Relaxed structures: P63/mmc Ti(10-11) on P63/mmc MgMoN2(10-10)

2 cells of Ti(10-11) on 1 of MgMoN2(10-10), with [1-210] along [1-210]; the film is strained by −0.6% and −0.8% in the plane and +1.0% along its normal. The learned potential PET-MAD placed the film on the substrate, for up to three pairs of terminations. DFT then relaxed up to 6 Å on each side of the interface, with the rest of the substrate held and the rest of the film rigid, and the same atoms of each slab alone.

The interface (18 Mg, 18 Mo, 36 N and 24 Ti atoms), relaxed in r2SCAN+rVV10:
96
Lattice="2.9063 0 0 0 10.5045 0 0 0 50.4" pbc="T T F"
Mo 2.902 7.877 7.42
N 1.452 6.571 8.045
N 1.452 9.183 8.048
Mg 0 0.058 8.873
Mg 2.906 5.196 8.874
N 1.452 1.326 9.718
N 1.452 3.925 9.718
Mo 1.453 7.878 9.771
Mo 0.003 2.626 10.488
N 2.906 6.595 10.584
N 0 9.161 10.583
Mg 1.454 0.024 11.387
Mg 1.453 5.229 11.387
N 0.001 1.36 12.234
N 0.001 3.893 12.233
Mo 0.001 7.878 12.244
Mo 1.453 2.626 13.062
N 1.453 6.586 13.062
N 1.453 9.171 13.062
Mg 0 0 13.901
Mg 0 5.252 13.901
N 1.453 1.334 14.74
N 1.453 3.918 14.74
Mo 1.453 7.878 14.74
Mo 0 2.626 15.579
N 0 6.586 15.579
N 0 9.171 15.579
Mg 1.453 0 16.418
Mg 1.453 5.252 16.418
N 0 1.334 17.257
N 0 3.918 17.257
Mo 0 7.878 17.257
Mo 1.453 2.626 18.096
N 1.453 6.586 18.096
N 1.453 9.171 18.096
Mg 0 0 18.935
Mg 0 5.252 18.935
N 1.453 1.334 19.774
N 1.453 3.918 19.774
Mo 1.453 7.878 19.774
Mo 0 2.626 20.613
N 0 6.586 20.613
N 0 9.171 20.613
Mg 1.453 0 21.452
Mg 1.453 5.252 21.452
N 0 1.334 22.291
N 0 3.918 22.291
Mo 0 7.878 22.291
Mo 1.453 2.626 23.13
N 1.453 6.586 23.13
N 1.453 9.171 23.13
Mg 0 0 23.969
Mg 0 5.252 23.969
N 1.453 1.337 24.799
N 1.453 3.916 24.799
Mo 1.453 7.878 24.817
Mo 0 2.627 25.622
N 0 6.593 25.66
N 0 9.164 25.657
Mg 1.453 5.282 26.489
Mg 1.453 10.479 26.49
N 2.906 1.335 27.289
N 2.906 3.92 27.288
Mo 0 7.882 27.369
Mo 1.453 2.627 28.094
N 1.453 9.167 28.24
N 1.453 6.603 28.259
Mg 0 5.289 29.013
Mg 2.906 10.47 29.02
N 1.451 1.314 29.812
N 1.451 3.943 29.797
Ti 1.453 7.898 29.829
Mo 2.902 2.627 30.482
Ti 1.458 0.351 31.67
Ti 1.467 4.872 31.669
Ti 0.044 2.712 32.977
Ti 0.017 6.664 33.504
Ti 0.018 9.18 33.947
Ti 1.477 0.895 34.265
Ti 1.479 4.548 34.397
Ti 1.469 7.726 35.952
Ti 0.014 2.589 36.096
Ti 1.477 0.059 36.531
Ti 0.024 5.311 36.531
Ti 1.473 3.705 38.429
Ti 0.02 8.958 38.429
Ti 0.031 1.271 38.77
Ti 1.484 6.523 38.77
Ti 0.024 4.9 40.647
Ti 1.477 10.152 40.647
Ti 1.495 2.486 41.064
Ti 0.042 7.738 41.064
Ti 0.028 0.788 42.746
Ti 1.481 6.041 42.746
Ti 0.042 3.611 43.107
Ti 1.495 8.864 43.107

The slab of P63/mmc MgMoN2(10-10) alone (18 Mg, 18 Mo and 36 N atoms), relaxed in r2SCAN+rVV10:
72
Lattice="2.9063 0 0 0 10.5045 0 0 0 38.4" pbc="T T F"
Mo 2.902 7.877 7.688
N 1.452 6.571 8.312
N 1.452 9.183 8.315
Mg 0 0.058 9.14
Mg 2.906 5.196 9.141
N 1.452 1.326 9.985
N 1.452 3.925 9.985
Mo 1.453 7.878 10.038
Mo 0.003 2.626 10.755
N 2.906 6.595 10.851
N 0 9.161 10.85
Mg 1.454 0.024 11.654
Mg 1.453 5.229 11.655
N 0.001 1.36 12.501
N 0.001 3.893 12.5
Mo 0.001 7.878 12.511
Mo 1.453 2.626 13.329
N 1.453 6.586 13.329
N 1.453 9.171 13.329
Mg 0 0 14.168
Mg 0 5.252 14.168
N 1.453 1.334 15.007
N 1.453 3.918 15.007
Mo 1.453 7.878 15.007
Mo 0 2.626 15.846
N 0 6.586 15.846
N 0 9.171 15.846
Mg 1.453 0 16.685
Mg 1.453 5.252 16.685
N 0 1.334 17.524
N 0 3.918 17.524
Mo 0 7.878 17.524
Mo 1.453 2.626 18.363
N 1.453 6.586 18.363
N 1.453 9.171 18.363
Mg 0 0 19.202
Mg 0 5.252 19.202
N 1.453 1.334 20.041
N 1.453 3.918 20.041
Mo 1.453 7.878 20.041
Mo 0 2.626 20.88
N 0 6.586 20.88
N 0 9.171 20.88
Mg 1.453 0 21.719
Mg 1.453 5.252 21.719
N 0 1.334 22.558
N 0 3.918 22.558
Mo 0 7.878 22.558
Mo 1.453 2.626 23.397
N 1.453 6.586 23.397
N 1.453 9.171 23.397
Mg 0 0 24.236
Mg 0 5.252 24.236
N 1.453 1.337 25.067
N 1.453 3.915 25.067
Mo 1.453 7.878 25.086
Mo 0 2.626 25.895
N 0 6.605 25.927
N 0 9.151 25.927
Mg 1.453 5.27 26.754
Mg 1.453 10.486 26.754
N 0 1.356 27.565
N 0 3.897 27.565
Mo 0 7.878 27.66
Mo 1.453 2.626 28.387
N 1.453 6.567 28.419
N 1.453 9.19 28.419
Mg 0 5.291 29.262
Mg 0 10.465 29.262
N 1.453 1.343 30.086
N 1.453 3.909 30.086
Mo 0 2.626 30.789

The strained slab of P63/mmc Ti(10-11) alone (24 Ti atoms), relaxed in r2SCAN+rVV10:
24
Lattice="2.9063 0 0 0 10.5045 0 0 0 25.6" pbc="T T F"
Ti 1.486 5.228 7.108
Ti 0.033 10.48 7.108
Ti 0.04 2.847 7.495
Ti 1.493 8.099 7.495
Ti 1.489 1.128 9.248
Ti 0.036 6.38 9.248
Ti 1.496 3.97 9.61
Ti 0.043 9.222 9.61
Ti 0.039 2.385 11.51
Ti 1.492 7.637 11.51
Ti 0.045 5.208 11.851
Ti 1.498 10.461 11.851
Ti 1.494 3.603 13.749
Ti 0.041 8.855 13.749
Ti 0.052 1.168 14.09
Ti 1.505 6.42 14.09
Ti 0.044 4.797 15.967
Ti 1.498 10.05 15.967
Ti 1.516 2.383 16.384
Ti 0.063 7.635 16.384
Ti 0.049 0.686 18.066
Ti 1.502 5.938 18.066
Ti 0.063 3.509 18.426
Ti 1.516 8.761 18.426
